Relaxed structures: InAs0.75P0.25/InAs0.375P0.625 on InAs0.25P0.75(001)

Each layer is strained to the substrate's lattice, and an alloy is one quasirandom cell.

Bulk InAs0.75P0.25, strained in its (001) plane (12 As, 16 In and 4 P atoms), relaxed in r2SCAN+rVV10:
32
Lattice="8.3934 0 0 0 8.3934 0 0 0 12.2914" pbc="T T T"
In 4.204 0 0.756
In 4.244 4.197 0.796
In 8.344 4.203 0.805
In 8.386 8.388 0.765
As 2.104 4.207 2.315
P 6.288 4.207 2.318
As 2.104 8.383 2.318
As 6.289 8.384 2.321
In 6.293 2.141 3.806
In 6.254 6.253 3.846
In 2.1 2.1 3.863
In 2.143 6.293 3.903
As 4.219 2.104 5.393
As 8.371 2.104 5.39
P 4.221 6.288 5.391
As 8.373 6.289 5.387
In 4.241 4.238 6.911
In 8.349 4.199 6.95
In 4.247 8.35 6.902
In 8.343 8.391 6.941
As 2.108 4.202 8.434
P 6.285 4.203 8.44
As 2.108 8.387 8.434
P 6.285 8.387 8.44
In 6.288 2.098 9.901
In 6.294 6.295 9.91
In 2.104 2.104 9.988
In 2.098 6.289 9.998
As 4.222 2.109 11.511
As 8.366 2.109 11.51
As 4.223 6.285 11.511
As 8.366 6.285 11.511

Bulk InAs0.375P0.625, strained in its (001) plane (InAs0.375P0.625), relaxed in r2SCAN+rVV10:
{"group": "Pm", "cell": {"a": 8.393, "b": 8.393, "c": 11.973, "beta": 90.0}, "sites": [["As", "1a", 0.5013, 0, 0.9355], ["As", "1a", 0.5025, 0, 0.4396], ["As", "1a", 0.9977, 0, 0.4398], ["As", "1b", 0.5022, 0.5, 0.4393], ["As", "2c", 0.2483, 0.2519, 0.1851], ["In", "1a", 0.2442, 0, 0.8104], ["In", "1a", 0.2499, 0, 0.3127], ["In", "1a", 0.7504, 0, 0.3063], ["In", "1a", 0.7555, 0, 0.8088], ["In", "1b", 0.2443, 0.5, 0.3167], ["In", "1b", 0.2497, 0.5, 0.8142], ["In", "1b", 0.7503, 0.5, 0.8126], ["In", "1b", 0.7557, 0.5, 0.3103], ["In", "2c", 0.5005, 0.2503, 0.5696], ["In", "2c", 0.5053, 0.2557, 0.0613], ["In", "2c", 0.9949, 0.2503, 0.0574], ["In", "2c", 0.9993, 0.2556, 0.5657], ["P", "1a", 0.9984, 0, 0.9356], ["P", "1b", 0.5015, 0.5, 0.9351], ["P", "1b", 0.9977, 0.5, 0.4396], ["P", "1b", 0.9985, 0.5, 0.9354], ["P", "2c", 0.2481, 0.2518, 0.6897], ["P", "2c", 0.7517, 0.2518, 0.6896], ["P", "2c", 0.752, 0.2519, 0.1856]]}

A superlattice of the two layers (29 As, 48 In and 19 P atoms), relaxed in r2SCAN:
96
Lattice="8.3934 0 0 0 8.3934 0 0 0 36.396" pbc="T T T"
In 4.246 4.201 0.824
In 8.343 4.242 0.813
In 8.384 8.347 0.77
In 4.205 8.39 0.78
As 2.099 4.215 2.326
P 6.294 4.216 2.332
As 2.099 8.374 2.327
As 6.295 8.377 2.333
In 6.301 2.141 3.805
In 2.093 2.099 3.861
In 2.146 6.293 3.917
In 6.256 6.255 3.861
As 4.219 2.103 5.383
As 8.372 2.104 5.394
P 4.223 6.288 5.399
As 8.376 6.29 5.395
In 4.242 4.233 6.907
In 8.351 4.197 6.95
In 4.247 8.355 6.898
In 8.346 8.392 6.942
As 2.11 4.201 8.428
P 6.285 4.201 8.434
As 2.11 8.389 8.429
P 6.285 8.388 8.433
In 6.289 2.098 9.891
In 6.294 6.295 9.898
In 2.104 2.104 9.979
In 2.099 6.289 9.986
As 4.223 2.109 11.495
As 8.367 2.109 11.495
As 4.223 6.285 11.494
As 8.367 6.285 11.496
In 4.204 0.001 13.026
In 8.387 8.389 13.038
In 4.243 4.197 13.065
In 8.345 4.202 13.076
As 2.105 4.205 14.581
P 6.286 4.206 14.582
As 2.106 8.385 14.586
As 6.288 8.387 14.587
In 2.109 2.101 16.131
In 6.283 2.144 16.07
In 6.253 6.254 16.101
In 2.147 6.292 16.162
As 8.37 2.107 17.639
P 4.224 6.287 17.643
As 8.373 6.288 17.633
As 4.221 2.106 17.67
In 8.349 4.2 19.195
In 4.243 4.25 19.178
In 4.252 8.339 19.161
In 8.339 8.391 19.178
As 2.101 4.215 20.685
P 6.293 4.214 20.695
As 2.101 8.375 20.664
P 6.293 8.375 20.691
In 6.287 2.098 22.129
In 2.107 2.093 22.199
In 6.333 6.295 22.182
In 2.058 6.3 22.251
As 4.215 2.097 23.728
As 8.375 2.097 23.71
As 4.212 6.296 23.726
P 8.375 6.296 23.713
In 8.387 4.242 25.218
In 8.387 8.348 25.22
In 4.199 4.199 25.277
In 4.2 8.391 25.279
P 2.079 4.211 26.705
P 6.312 4.211 26.704
P 2.079 8.379 26.705
P 6.312 8.379 26.704
In 2.049 2.098 28.146
In 6.339 2.097 28.129
In 2.094 6.295 28.19
In 6.298 6.296 28.173
As 4.204 2.096 29.643
P 8.38 2.096 29.641
P 4.208 6.297 29.636
P 8.382 6.297 29.638
In 4.241 4.246 31.14
In 8.351 4.198 31.088
In 4.236 8.344 31.149
In 8.356 8.391 31.096
As 2.08 4.214 32.616
P 6.315 4.213 32.618
As 2.081 8.375 32.639
P 6.315 8.377 32.623
In 6.304 2.099 34.057
In 6.351 6.294 34.108
In 2.093 2.109 34.15
In 2.038 6.283 34.204
As 4.226 2.111 35.649
As 4.222 6.282 35.642
As 8.367 2.11 35.675
P 8.363 6.283 35.677
